Relaxed point defects in AlAsZnS (Pmn21)

Each is one defect in a periodic cell, named by the atoms that it adds and removes. Nearby atoms may have rearranged, and its site needn't be the most stable one. Unless it was free, the lattice is the bulk crystal's, which may come from another functional.

Zn in place of one As atom (Al12As11S12Zn13, charge -1), relaxed in r2SCAN:
48
Lattice="0 7.7967 -5.5268 0 7.7967 5.5268 11.8011 0 0" pbc="T T T"
As 1.877 8.74 -4.22
As 5.844 8.782 -4.19
As 9.714 8.924 -4.019
Al 1.972 6.753 -2.812
Al 5.899 6.782 -2.81
Al 9.826 6.813 -2.803
Zn 1.956 10.621 -2.708
Zn 5.861 10.689 -2.698
Zn 9.836 10.842 -2.584
As 0 6.785 -1.402
As 3.94 6.79 -1.392
As 7.855 6.791 -1.387
S 3.965 2.886 -1.303
S 11.745 2.928 -1.274
S 7.869 2.979 -1.283
S 3.917 10.719 -1.295
S 0.047 10.801 -1.289
S 7.8 10.817 -1.299
Al 3.868 0.929 -0.073
Al 0.019 8.846 -0.093
Al 7.836 8.849 -0.089
Al 7.848 1.028 -0.033
Al 11.553 0.952 -0.007
Zn 3.976 4.848 0.034
Al 3.916 8.792 -0.009
Zn 7.897 4.912 0.128
Zn 11.772 4.864 0.065
Zn 3.953 12.681 0.08
Zn 7.917 12.764 0.082
Zn 0.273 12.771 0.188
S 2.005 4.68 1.329
As 9.818 8.961 1.254
As 1.936 8.717 1.389
As 5.905 8.806 1.368
S 5.908 4.84 1.465
S 9.859 4.939 1.5
S 5.935 12.647 1.452
S 9.871 12.686 1.466
S 2.115 12.523 1.615
Al 1.778 6.547 2.603
Al 10.052 7.023 2.641
Al 5.92 6.781 2.743
Zn 5.926 10.703 2.843
Zn 9.827 10.771 2.846
Zn 1.943 10.572 2.936
As 3.854 6.727 4.054
As 7.981 6.845 4.079
Zn 0.031 6.751 4.252

Zn in place of one As atom (Al12As11S12Zn13, charge -3), loosely relaxed in r2SCAN:
48
Lattice="0 7.7967 -5.5268 0 7.7967 5.5268 11.8011 0 0" pbc="T T T"
As 5.903 8.799 -4.171
As 1.954 8.852 -4.135
As 9.854 8.852 -4.134
Al 1.961 6.796 -2.832
Al 5.901 6.789 -2.802
Al 9.842 6.795 -2.832
Zn 1.954 10.739 -2.651
Zn 5.897 10.719 -2.7
Zn 9.851 10.739 -2.652
As 0.001 6.777 -1.4
As 3.935 6.799 -1.404
As 7.867 6.8 -1.404
S 3.954 2.91 -1.298
S 7.849 2.91 -1.298
S 11.8 2.99 -1.274
S 0.004 10.748 -1.281
S 3.966 10.795 -1.295
S 7.832 10.791 -1.299
Al 0.004 0.898 -0.148
Al 0.004 8.82 -0.071
Al 3.921 8.839 -0.06
Al 7.877 8.839 -0.062
Al 3.905 0.962 -0.037
Al 7.903 0.967 -0.034
Zn 0 4.889 0.11
Zn 3.921 4.87 0.06
Zn 7.879 4.872 0.061
Zn 3.903 12.74 0.102
Zn 7.894 12.739 0.096
Zn 11.79 12.832 0.108
As 1.981 8.793 1.336
As 5.9 8.803 1.34
As 9.821 8.797 1.327
S 2.012 4.818 1.41
S 9.786 4.821 1.411
S 5.9 4.854 1.44
S 5.899 12.642 1.477
S 2.036 12.594 1.559
S 9.762 12.592 1.561
Al 1.798 6.762 2.772
Al 5.901 6.793 2.754
Al 9.999 6.769 2.765
Zn 5.902 10.674 2.845
Zn 1.938 10.648 2.875
Zn 9.859 10.643 2.877
As 3.911 6.783 4.078
As 7.889 6.793 4.081
Zn 11.796 6.752 4.167

Zn in place of one As atom (Al12As11S12Zn13, charge -2, atomic moments summing to 0.5 μB), relaxed in r2SCAN:
48
Lattice="0 7.7967 -5.5268 0 7.7967 5.5268 11.8011 0 0" pbc="T T T"
As 1.913 8.796 -4.174
As 5.87 8.791 -4.181
As 9.785 8.89 -4.078
Al 1.965 6.772 -2.823
Al 5.9 6.787 -2.806
Al 9.834 6.801 -2.822
Zn 1.958 10.677 -2.68
Zn 5.879 10.7 -2.695
Zn 9.848 10.791 -2.617
As 3.937 6.791 -1.398
As 7.863 6.798 -1.397
As 11.799 6.784 -1.403
S 3.959 2.9 -1.297
S 7.854 2.949 -1.285
S 11.768 2.966 -1.277
S 0.028 10.769 -1.287
S 3.942 10.753 -1.294
S 7.82 10.8 -1.297
Al 3.881 0.946 -0.053
Al 11.674 0.934 -0.079
Al 0.011 8.833 -0.084
Al 7.858 8.842 -0.07
Al 7.874 0.998 -0.032
Al 3.923 8.813 -0.034
Zn 3.951 4.858 0.052
Zn 7.888 4.898 0.097
Zn 11.779 4.88 0.08
Zn 3.929 12.709 0.089
Zn 0.166 12.801 0.142
Zn 7.91 12.752 0.089
As 9.823 8.874 1.298
S 2.002 4.75 1.368
As 1.96 8.76 1.357
As 5.904 8.805 1.359
S 5.905 4.845 1.457
S 9.821 4.876 1.453
S 5.916 12.648 1.462
S 9.816 12.636 1.512
S 2.076 12.554 1.588
Al 1.772 6.655 2.669
Al 10.037 6.89 2.697
Al 5.907 6.786 2.756
Zn 5.913 10.695 2.845
Zn 1.938 10.604 2.911
Zn 9.833 10.711 2.863
As 3.869 6.756 4.064
As 7.941 6.819 4.078
Zn 0.015 6.757 4.216

Zn in place of one Al atom (Al11As12S12Zn13, charge -1), relaxed in r2SCAN:
48
Lattice="0 7.7967 -5.5268 0 7.7967 5.5268 11.8011 0 0" pbc="T T T"
As 1.96 8.808 -4.163
As 5.9 8.806 -4.162
As 9.839 8.808 -4.163
Al 1.97 6.808 -2.818
Al 5.9 6.789 -2.797
Al 9.827 6.809 -2.818
Zn 1.974 10.675 -2.677
Zn 5.902 10.69 -2.663
Zn 9.831 10.673 -2.675
As 3.932 6.777 -1.386
As 7.866 6.778 -1.385
As 11.798 6.792 -1.4
S 3.932 2.95 -1.295
S 7.866 2.949 -1.296
S -0.001 2.994 -1.331
S -0.001 10.746 -1.291
S 3.94 10.754 -1.283
S 7.86 10.754 -1.282
Zn 11.8 0.999 -0.057
Al 3.913 1.009 -0.019
Al 7.887 1.01 -0.019
Al -0.001 8.807 -0.045
Al 3.927 8.806 -0.036
Al 7.872 8.806 -0.036
Zn 3.923 4.876 0.101
Zn 7.871 4.875 0.1
Zn 11.791 4.869 0.057
Zn 3.928 12.697 0.096
Zn 7.87 12.697 0.097
Zn 11.796 12.7 0.071
As 1.965 8.811 1.373
As 5.899 8.807 1.368
As 9.835 8.811 1.372
S 1.962 4.827 1.46
S 5.898 4.833 1.476
S 9.83 4.826 1.462
S 1.97 12.645 1.465
S 5.898 12.637 1.476
S 9.827 12.645 1.466
Al 1.941 6.767 2.72
Al 5.899 6.783 2.728
Al 9.856 6.769 2.72
Zn 1.931 10.715 2.865
Zn 5.898 10.697 2.869
Zn 9.869 10.713 2.866
As 3.927 6.79 4.125
As 7.871 6.789 4.126
As 11.799 6.778 4.119

Al in place of one S atom (Al13As12S11Zn12, charge +1), relaxed in r2SCAN:
48
Lattice="0 7.7967 -5.5268 0 7.7967 5.5268 11.8011 0 0" pbc="T T T"
As 9.819 8.702 -4.175
As 5.904 8.819 -4.179
As 1.923 8.925 -4.059
Al 9.809 6.648 -2.873
Al 5.927 6.798 -2.816
Zn 2.348 10.976 -2.76
Al 1.98 6.866 -2.721
Zn 6.043 10.709 -2.712
Zn 9.903 10.321 -2.401
As 11.747 6.573 -1.437
As 7.883 6.711 -1.386
As 3.973 6.864 -1.397
S 7.87 2.941 -1.3
S 11.789 2.933 -1.314
S 3.885 2.988 -1.317
S 4.144 10.86 -1.305
S 7.892 10.678 -1.247
Al 0.467 10.673 -1.13
Al 7.854 0.989 -0.069
Al 11.339 8.521 -0.144
Al 3.902 8.905 -0.096
Al 11.789 1.046 -0.025
Al 3.906 1.08 -0.015
Zn 3.993 4.94 0.027
Al 7.748 8.733 -0.022
Zn 7.839 12.625 0.11
Zn 3.958 12.801 0.055
Zn 7.927 4.831 0.153
Zn 11.726 4.781 0.161
Zn 0.176 12.969 0.169
As 1.748 9.025 1.084
S 2.005 4.98 1.365
As 5.796 8.821 1.394
S 9.894 12.527 1.365
S 5.91 4.851 1.459
As 9.636 8.682 1.481
S 5.888 12.649 1.477
S 2.06 12.756 1.517
S 9.869 4.645 1.624
Al 1.908 6.94 2.574
Al 5.856 6.791 2.727
Al 9.756 6.639 2.777
Zn 1.926 10.755 2.809
Zn 5.885 10.717 2.872
Zn 9.835 10.658 2.852
As 3.836 6.903 4.073
As 11.799 6.885 4.058
As 7.802 6.723 4.17

Al in place of one S atom (Al13As12S11Zn12, charge +3), relaxed in r2SCAN:
48
Lattice="0 7.7967 -5.5268 0 7.7967 5.5268 11.8011 0 0" pbc="T T T"
As 1.94 8.761 -4.149
As 9.867 8.758 -4.145
As 5.902 8.869 -4.095
Al 5.898 6.803 -2.803
Zn 2.311 10.773 -2.808
Zn 9.491 10.774 -2.813
Al 2.043 6.708 -2.749
Al 9.751 6.706 -2.745
Zn 5.894 10.78 -2.637
Al 0.005 9.251 -2.492
As 3.966 6.822 -1.356
As 7.827 6.818 -1.353
As 11.797 6.765 -1.403
S 0.001 2.993 -1.288
S 3.932 3.008 -1.264
S 7.872 3.004 -1.261
S 7.834 10.793 -1.252
S 3.964 10.795 -1.243
Al 0.003 1.024 -0.149
Al 4.021 1.073 -0.066
Al 7.785 1.071 -0.062
Al 3.966 8.837 -0.014
Al 7.839 8.836 -0.016
Zn 3.982 4.929 0.112
Zn 7.826 4.924 0.117
Al 0.002 8.749 0.098
Zn 3.967 12.741 0.121
Zn 7.833 12.734 0.12
Zn 0.01 4.83 0.175
Zn 11.798 13.063 0.397
As 9.806 8.85 1.387
As 1.999 8.852 1.387
As 5.903 8.855 1.412
S 1.977 4.879 1.473
S 5.903 4.882 1.509
S 9.836 4.879 1.47
S 1.987 12.619 1.49
S 9.811 12.617 1.491
S 5.9 12.664 1.489
Al 2.003 6.822 2.742
Al 5.903 6.833 2.75
Al 9.8 6.82 2.743
Zn 1.986 10.707 2.907
Zn 5.902 10.75 2.88
Zn 9.817 10.706 2.907
As 0.001 6.769 4.098
As 3.934 6.829 4.17
As 7.872 6.826 4.175

Al in place of one S atom (Al13As12S11Zn12, charge +5), loosely relaxed in r2SCAN:
48
Lattice="0 7.7967 -5.5268 0 7.7967 5.5268 11.8011 0 0" pbc="T T T"
As 1.967 8.8 -4.169
As 9.835 8.794 -4.172
As 5.902 8.914 -4.061
Zn 2.496 10.826 -2.912
Zn 9.312 10.821 -2.912
Al 5.901 6.817 -2.825
Al 11.799 8.693 -2.826
Al 2.13 6.684 -2.748
Al 9.669 6.681 -2.747
Zn 5.911 10.824 -2.597
As 11.799 6.755 -1.396
S 0.001 3.042 -1.3
S 3.935 3.038 -1.268
S 7.87 3.039 -1.262
As 4.002 6.842 -1.343
As 7.797 6.841 -1.341
S 3.984 10.822 -1.226
S 7.831 10.821 -1.221
Al 0.002 1.049 -0.223
Al 4.12 1.095 -0.129
Al 7.683 1.093 -0.131
Al 3.989 8.853 -0.023
Al 7.813 8.852 -0.02
Zn 4.026 4.943 0.102
Zn 7.772 4.945 0.106
Zn 3.978 12.745 0.155
Zn 7.825 12.749 0.154
Zn 0.006 4.678 0.323
Al 11.799 8.446 0.398
Zn 0.001 13.094 0.396
S 9.797 4.918 1.45
As 2.049 8.879 1.423
As 5.899 8.891 1.427
As 9.752 8.881 1.426
S 2.009 4.924 1.453
S 5.9 4.899 1.531
S 1.983 12.629 1.484
S 9.819 12.628 1.482
S 5.901 12.675 1.499
Al 5.899 6.86 2.732
Al 2.038 6.839 2.777
Al 9.763 6.834 2.77
Zn 1.996 10.748 2.922
Zn 5.906 10.785 2.887
Zn 9.805 10.751 2.924
As 11.799 6.769 4.082
As 3.956 6.821 4.205
As 7.844 6.823 4.2

Al in place of one S atom (Al13As12S11Zn12, charge -1), loosely relaxed in r2SCAN:
48
Lattice="0 7.7967 -5.5268 0 7.7967 5.5268 11.8011 0 0" pbc="T T T"
As 2.002 8.792 -4.256
As 5.897 8.826 -4.237
As 9.804 8.849 -4.239
Al 5.89 6.84 -2.866
Al 1.966 6.868 -2.787
Al 9.838 6.926 -2.762
Zn 9.765 10.82 -2.763
Zn 5.888 10.689 -2.695
Zn 1.953 10.629 -2.644
Al 11.747 11.457 -1.641
As 3.961 6.849 -1.421
As 7.822 6.896 -1.437
As 0.015 7.068 -1.364
S 0.007 2.912 -1.291
S 3.99 2.962 -1.297
S 7.819 2.968 -1.307
S 3.99 10.735 -1.308
S 7.793 10.783 -1.327
Al 11.799 0.872 -0.078
Al 3.949 0.976 -0.124
Al 7.859 0.991 -0.115
Zn 3.965 4.939 0.024
Zn 0.019 5.012 -0.01
Zn 7.791 4.968 -0.026
Al 3.97 8.833 -0.026
Al 7.883 8.877 -0.042
Al 0.091 9.3 -0.011
Zn 3.917 12.664 0.071
Zn 7.89 12.696 0.071
Zn 11.758 12.111 0.665
S 9.751 4.918 1.228
S 2.014 4.839 1.311
S 5.898 4.836 1.421
As 2.004 8.817 1.41
As 5.931 8.811 1.378
As 9.879 8.866 1.359
S 5.898 12.666 1.448
S 2.052 12.65 1.62
S 9.726 12.708 1.653
Al 1.959 6.7 2.647
Al 9.865 6.743 2.614
Al 5.915 6.757 2.686
Zn 5.901 10.722 2.82
Zn 2.021 10.669 2.934
Zn 9.791 10.688 2.919
As 0.004 6.439 4.096
As 3.934 6.739 4.071
As 7.899 6.766 4.064

Al in place of one S atom (Al13As12S11Zn12, charge -3), relaxed in r2SCAN:
48
Lattice="0 7.7967 -5.5268 0 7.7967 5.5268 11.8011 0 0" pbc="T T T"
As 1.991 8.815 -4.229
As 5.9 8.815 -4.224
As 9.804 8.822 -4.223
Al 5.9 6.837 -2.829
Al 1.964 6.855 -2.785
Al 9.84 6.859 -2.783
Zn 1.938 10.708 -2.651
Zn 5.906 10.663 -2.656
Zn 9.881 10.718 -2.652
As 0.003 6.762 -1.377
As 3.96 6.87 -1.408
As 7.842 6.875 -1.408
Al 0.008 10.892 -1.36
S 3.946 2.946 -1.298
S 0.001 2.962 -1.308
S 7.855 2.951 -1.302
S 4.014 10.731 -1.282
S 7.797 10.755 -1.284
Al 3.92 0.96 -0.095
Al 7.878 0.967 -0.096
Al 11.796 0.989 -0.106
Al 0.005 8.856 -0.059
Zn 3.946 4.941 0.022
Zn 7.859 4.944 0.023
Al 3.921 8.838 0.01
Al 7.886 8.853 0.002
Zn 0.005 4.878 0.076
Zn 3.919 12.642 0.118
Zn 7.876 12.656 0.123
Zn -0.001 12.546 0.254
S 5.901 4.813 1.422
S 2.042 4.868 1.354
S 9.766 4.879 1.351
As 1.975 8.739 1.437
As 5.906 8.796 1.404
As 9.828 8.751 1.432
S 5.899 12.646 1.509
S 2.064 12.685 1.586
S 9.739 12.693 1.582
Al 1.947 6.706 2.746
Al 5.899 6.731 2.702
Al 9.848 6.716 2.742
Zn 1.955 10.684 2.838
Zn 9.847 10.693 2.838
Zn 5.899 10.697 2.875
As 3.952 6.71 4.12
As 7.845 6.718 4.119
As 11.796 6.719 4.188

Al in place of one S atom (Al13As12S11Zn12, charge +4, atomic moments summing to 0.4 μB), relaxed in r2SCAN:
48
Lattice="0 7.7967 -5.5268 0 7.7967 5.5268 11.8011 0 0" pbc="T T T"
As 1.942 8.777 -4.149
As 9.864 8.774 -4.147
As 5.902 8.889 -4.078
Zn 2.416 10.795 -2.876
Zn 9.386 10.796 -2.88
Al 2.088 6.696 -2.752
Al 9.709 6.694 -2.75
Al 5.899 6.808 -2.814
Al 0.002 8.974 -2.587
Zn 5.901 10.8 -2.619
As 11.798 6.727 -1.414
S 0 3.009 -1.298
S 3.932 3.02 -1.262
S 7.873 3.019 -1.259
As 3.983 6.835 -1.349
As 7.813 6.832 -1.348
S 3.974 10.813 -1.236
S 7.83 10.811 -1.238
Al 0.002 1.037 -0.172
Al 4.062 1.083 -0.087
Al 7.744 1.081 -0.086
Al 3.979 8.848 -0.02
Al 7.824 8.847 -0.021
Zn 4.002 4.938 0.107
Zn 7.801 4.938 0.109
Zn 3.972 12.748 0.138
Zn 7.828 12.746 0.136
Zn 0.012 4.759 0.231
Al 0 8.586 0.225
Zn 11.8 13.089 0.397
As 2.024 8.868 1.401
As 5.901 8.872 1.419
As 9.778 8.866 1.402
S 1.992 4.904 1.462
S 5.902 4.893 1.519
S 9.821 4.901 1.456
S 1.984 12.625 1.484
S 9.815 12.624 1.483
S 5.9 12.667 1.495
Al 5.901 6.849 2.742
Al 2.018 6.832 2.758
Al 9.785 6.827 2.754
Zn 1.993 10.731 2.914
Zn 9.809 10.73 2.913
Zn 5.903 10.762 2.888
As -0.001 6.775 4.091
As 3.942 6.829 4.186
As 7.861 6.829 4.186

Al in place of one S atom (Al13As12S11Zn12, charge -2, atomic moments summing to 0.4 μB), loosely relaxed in r2SCAN:
48
Lattice="0 7.7967 -5.5268 0 7.7967 5.5268 11.8011 0 0" pbc="T T T"
As 1.993 8.832 -4.271
As 9.805 8.837 -4.266
As 5.903 8.842 -4.248
Al 5.897 6.854 -2.862
Al 1.959 6.897 -2.799
Al 9.841 6.903 -2.793
Zn 2.005 10.722 -2.71
Zn 5.908 10.698 -2.691
Zn 9.819 10.75 -2.731
Al 0.007 10.981 -1.531
As 0.002 6.932 -1.363
As 3.958 6.885 -1.431
As 7.837 6.89 -1.433
S 0 2.974 -1.312
S 3.959 2.981 -1.308
S 7.843 2.981 -1.311
S 4.018 10.764 -1.311
S 7.796 10.781 -1.311
Al 3.936 0.985 -0.128
Al 7.867 0.985 -0.129
Al 11.798 0.957 -0.132
Zn 0.018 4.954 0.025
Zn 3.953 4.964 0.017
Zn 7.846 4.964 0.011
Al 3.926 8.863 -0.028
Al 7.877 8.874 -0.035
Al 0.01 9.013 0.04
Zn 3.914 12.677 0.084
Zn 7.884 12.682 0.085
Zn 11.782 12.403 0.383
S 2.03 4.893 1.324
S 9.775 4.909 1.307
S 5.901 4.834 1.405
As 1.985 8.793 1.432
As 5.905 8.825 1.372
As 9.821 8.799 1.42
S 5.898 12.668 1.475
S 2.052 12.699 1.58
S 9.741 12.703 1.593
Al 1.943 6.727 2.717
Al 9.861 6.732 2.711
Al 5.903 6.76 2.671
Zn 5.898 10.73 2.838
Zn 1.982 10.718 2.872
Zn 9.819 10.715 2.872
As 3.951 6.742 4.084
As 7.854 6.742 4.082
As 11.8 6.628 4.172

Al in place of one As atom (Al13As11S12Zn12, charge -2), relaxed in r2SCAN:
48
Lattice="0 7.7967 -5.5268 0 7.7967 5.5268 11.8011 0 0" pbc="T T T"
As 5.902 8.803 -4.166
As 1.969 8.849 -4.126
As 9.836 8.85 -4.125
Al 1.964 6.789 -2.824
Al 5.9 6.789 -2.806
Al 9.838 6.79 -2.823
Zn 5.897 10.717 -2.696
Zn 1.964 10.736 -2.645
Zn 9.835 10.738 -2.647
As 0 6.781 -1.401
As 3.935 6.797 -1.403
As 7.865 6.798 -1.404
S 3.953 2.918 -1.3
S 7.848 2.919 -1.298
S -0.001 3.005 -1.288
S 0.002 10.735 -1.283
S 3.963 10.791 -1.297
S 7.834 10.79 -1.3
Al 0.002 1.006 -0.079
Al 0.001 8.808 -0.062
Al 3.933 8.837 -0.064
Al 7.867 8.837 -0.067
Al 3.916 0.98 -0.035
Al 7.89 0.983 -0.032
Zn 0.004 4.9 0.107
Zn 3.942 4.871 0.056
Zn 7.862 4.874 0.056
Zn 3.912 12.723 0.103
Zn 7.883 12.725 0.099
Zn 11.791 12.734 0.15
As 1.986 8.806 1.329
As 5.901 8.808 1.344
As 9.814 8.808 1.325
S 2.02 4.807 1.402
S 9.784 4.81 1.402
S 5.901 4.851 1.447
S 2.023 12.593 1.547
S 5.899 12.641 1.475
S 9.771 12.592 1.55
Al 1.921 6.76 2.704
Al 5.901 6.794 2.737
Al 9.881 6.764 2.702
Zn 5.902 10.683 2.845
Zn 9.842 10.649 2.88
Zn 1.955 10.652 2.876
As 3.939 6.786 4.1
As 7.863 6.793 4.101
Al 11.8 6.731 4.173

Al in place of one Zn atom (Al13As12S12Zn11, charge +1), relaxed in r2SCAN:
48
Lattice="0 7.7967 -5.5268 0 7.7967 5.5268 11.8011 0 0" pbc="T T T"
As 1.969 8.798 -4.157
As 5.899 8.8 -4.171
As 9.83 8.796 -4.158
Al 1.986 6.767 -2.811
Al 5.9 6.78 -2.816
Al 9.809 6.767 -2.811
Zn 1.958 10.669 -2.656
Zn 5.899 10.689 -2.68
Zn 9.843 10.664 -2.654
As 3.936 6.79 -1.394
As 7.862 6.789 -1.39
As 11.797 6.773 -1.382
S 3.934 2.95 -1.295
S 7.866 2.951 -1.295
S 11.8 3.001 -1.26
S 3.925 10.761 -1.314
S 7.873 10.759 -1.315
S 11.8 10.756 -1.294
Al 3.934 0.997 -0.052
Al 7.864 0.997 -0.052
Al 3.936 8.823 -0.052
Al 7.863 8.822 -0.051
Al -0.001 0.995 -0.015
Al -0.001 8.829 -0.021
Al -0.001 4.866 0.105
Zn 3.971 4.883 0.061
Zn 7.836 4.883 0.066
Zn 3.945 12.684 0.088
Zn 7.85 12.681 0.088
Zn 11.796 12.691 0.1
S 1.906 4.839 1.435
S 9.893 4.838 1.435
As 1.967 8.824 1.367
As 5.899 8.814 1.357
As 9.831 8.824 1.367
S 5.899 4.828 1.463
S 1.967 12.634 1.461
S 5.897 12.629 1.469
S 9.828 12.634 1.461
Al 1.957 6.812 2.726
Al 5.9 6.784 2.701
Al 9.839 6.813 2.725
Zn 2.003 10.721 2.846
Zn 9.797 10.719 2.847
Zn 5.9 10.696 2.852
As 3.932 6.772 4.113
As 7.865 6.771 4.115
As 11.797 6.792 4.132

S in place of one As atom (Al24As23S25Zn24, charge +1), relaxed in r2SCAN:
96
Lattice="0 7.7967 -11.0536 0 -7.7967 -11.0536 -11.8011 7.7967 0" pbc="T T T"
As -1.969 1.013 -20.744
S -5.881 4.834 -20.642
Al -9.821 6.789 -19.381
Zn -5.899 2.901 -19.26
Zn -1.988 2.898 -19.254
As -0.002 -1.01 -17.988
As -7.839 6.785 -17.984
S -7.86 2.967 -17.875
S -3.942 2.957 -17.875
Al -3.941 1.01 -16.627
Al 0.001 1.015 -16.626
Al -7.86 8.81 -16.629
Zn -0.002 -2.9 -16.485
Zn -7.854 4.897 -16.482
Zn -3.946 4.875 -16.489
As -5.902 1.01 -15.211
As -1.968 1.014 -15.229
As -9.833 8.811 -15.227
S -1.972 -2.958 -15.122
S -9.832 4.836 -15.12
S -5.89 4.83 -15.103
S -1.953 4.858 -15.13
Al -5.899 -1.017 -13.859
Al -1.969 -1.011 -13.874
Al -9.833 6.785 -13.874
Al -5.903 6.779 -13.861
Al -1.967 6.788 -13.846
Zn -9.852 2.908 -13.732
Zn -5.896 2.897 -13.707
Zn -1.957 2.9 -13.728
Zn -9.842 10.695 -13.723
As -7.864 -1.016 -12.45
As -3.926 -1.014 -12.455
As -0.001 -1.007 -12.47
As -7.875 6.783 -12.456
As -3.938 6.781 -12.453
S -7.885 2.955 -12.351
As 0 6.787 -12.447
S -0.002 -4.834 -12.343
S -3.917 2.955 -12.34
S -0.001 2.972 -12.344
S -7.88 10.752 -12.339
Al 0.001 -6.779 -11.093
Al -7.868 1.012 -11.099
Al -3.924 1.003 -11.095
Al -0.002 1.015 -11.121
Al -7.876 8.8 -11.096
Al -3.933 8.807 -11.1
Zn -3.911 -2.903 -10.961
Zn 0 -2.893 -10.978
Zn -7.883 4.892 -10.962
Zn -3.943 4.89 -10.958
Zn -7.858 12.687 -10.953
Zn -0.002 4.9 -10.946
As -9.832 1.014 -9.688
As -5.892 1.008 -9.699
As -1.941 1.012 -9.675
As -9.861 8.809 -9.678
As -5.907 8.805 -9.699
S -5.917 4.834 -9.589
S -1.974 4.845 -9.579
S -9.868 4.863 -9.55
S -9.83 12.642 -9.578
S -1.93 -2.933 -9.549
Al -5.874 -1.016 -8.348
Al -1.96 -0.994 -8.33
Al -9.842 6.803 -8.333
Al -5.927 6.781 -8.349
Al -1.982 6.79 -8.329
Zn -9.819 2.901 -8.197
Zn -5.897 2.9 -8.205
Zn -1.985 2.924 -8.199
Zn -9.816 10.718 -8.198
As -3.899 -1.011 -6.912
S 0 -0.985 -6.938
As -7.903 6.789 -6.915
As -3.962 6.785 -6.931
S -0.003 -4.809 -6.836
S 0 2.937 -6.835
S -7.859 2.963 -6.822
S -3.939 2.965 -6.821
Al -3.945 1.026 -5.574
Al 0 1.028 -5.567
Al -7.857 8.825 -5.575
Zn -11.798 4.836 -5.402
Zn -7.853 4.884 -5.433
Zn -3.948 4.897 -5.433
As -5.9 1.011 -4.158
As -1.963 0.992 -4.185
As -9.838 8.79 -4.183
S -9.846 4.856 -4.075
S -5.908 4.831 -4.048
Al -9.835 6.787 -2.792
Zn -5.897 2.898 -2.653
Zn -1.949 2.908 -2.684
S -3.91 2.956 -1.296

As in place of one S atom (Al24As25S23Zn24, charge -1), relaxed in r2SCAN:
96
Lattice="0 7.7967 -11.0536 0 -7.7967 -11.0536 -11.8011 7.7967 0" pbc="T T T"
As -1.984 1.018 -20.749
S -5.91 4.832 -20.621
Al -9.839 6.795 -19.388
Zn -5.913 2.893 -19.235
Zn -1.949 2.923 -19.232
As 0 -1.032 -17.975
As -7.869 6.789 -17.974
S -7.889 2.956 -17.871
S -3.975 2.955 -17.872
Al -3.927 1.021 -16.621
Al 0.001 1.002 -16.611
Al -7.874 8.821 -16.621
Zn -0.003 -2.901 -16.482
Zn -7.872 4.891 -16.485
Zn -3.923 4.875 -16.485
As -5.905 1.006 -15.223
As -1.977 0.984 -15.195
As -9.824 8.784 -15.193
S -1.966 -2.963 -15.094
S -9.836 4.833 -15.097
S -5.904 4.831 -15.113
S -1.987 4.863 -15.076
Al -5.899 -1.017 -13.873
Al -5.902 6.78 -13.871
Al -1.979 -1.016 -13.843
Al -9.823 6.78 -13.845
Al -1.975 6.791 -13.844
Zn -9.837 2.902 -13.708
Zn -5.898 2.896 -13.724
Zn -1.966 2.903 -13.739
Zn -9.838 10.704 -13.735
As -7.85 -1.012 -12.452
As -3.949 6.785 -12.453
As -3.95 -1.011 -12.449
As 0 -1.014 -12.449
As -7.853 6.782 -12.448
As -0.001 6.794 -12.445
S -0.001 -4.827 -12.329
S -7.858 2.956 -12.339
S -3.934 2.955 -12.343
S -0.002 2.961 -12.346
S -7.865 10.753 -12.343
Al 0 -6.779 -11.077
Al -7.863 1.002 -11.095
Al -3.932 1.01 -11.093
Al 0 1.013 -11.1
Al -7.87 8.806 -11.095
Al -3.937 8.797 -11.094
Zn -3.953 -2.895 -10.957
Zn -7.854 4.898 -10.953
Zn -3.931 4.89 -10.96
Zn -0.001 4.898 -10.96
Zn -7.864 12.687 -10.957
Zn -0.004 -2.892 -10.931
As -9.816 1.016 -9.696
As -5.895 1.01 -9.684
As -1.964 1.008 -9.689
As -9.837 8.804 -9.689
As -5.906 8.805 -9.686
S -2.001 -2.937 -9.608
S -5.89 4.832 -9.571
S -1.968 4.843 -9.584
S -9.806 4.857 -9.605
S -9.832 12.637 -9.584
Al -5.901 -1.013 -8.324
Al -1.956 -1.021 -8.33
Al -9.846 6.775 -8.329
Al -5.9 6.783 -8.326
Al -1.962 6.798 -8.333
Zn -9.852 2.916 -8.175
Zn -5.882 2.897 -8.18
Zn -1.949 2.905 -8.203
Zn -9.85 10.701 -8.199
As -3.929 -1.019 -6.923
As 0 -0.991 -6.909
As -7.872 6.779 -6.924
As -3.932 6.788 -6.922
As -0.001 -4.796 -6.827
S -7.823 2.958 -6.819
S -3.907 2.954 -6.817
S 0 2.966 -6.809
Al -3.925 1.006 -5.57
Al 0 1.018 -5.577
Al -7.876 8.805 -5.57
Zn 0 -2.912 -5.41
Zn -7.875 4.88 -5.429
Zn -3.923 4.89 -5.434
As -5.895 1.005 -4.169
As -1.964 1.014 -4.155
As -9.837 8.809 -4.155
S -5.891 4.831 -4.061
S -9.813 4.865 -4.022
Al -9.826 6.79 -2.788
Zn -5.898 2.896 -2.671
Zn -1.967 2.902 -2.652
S -3.944 2.956 -1.282
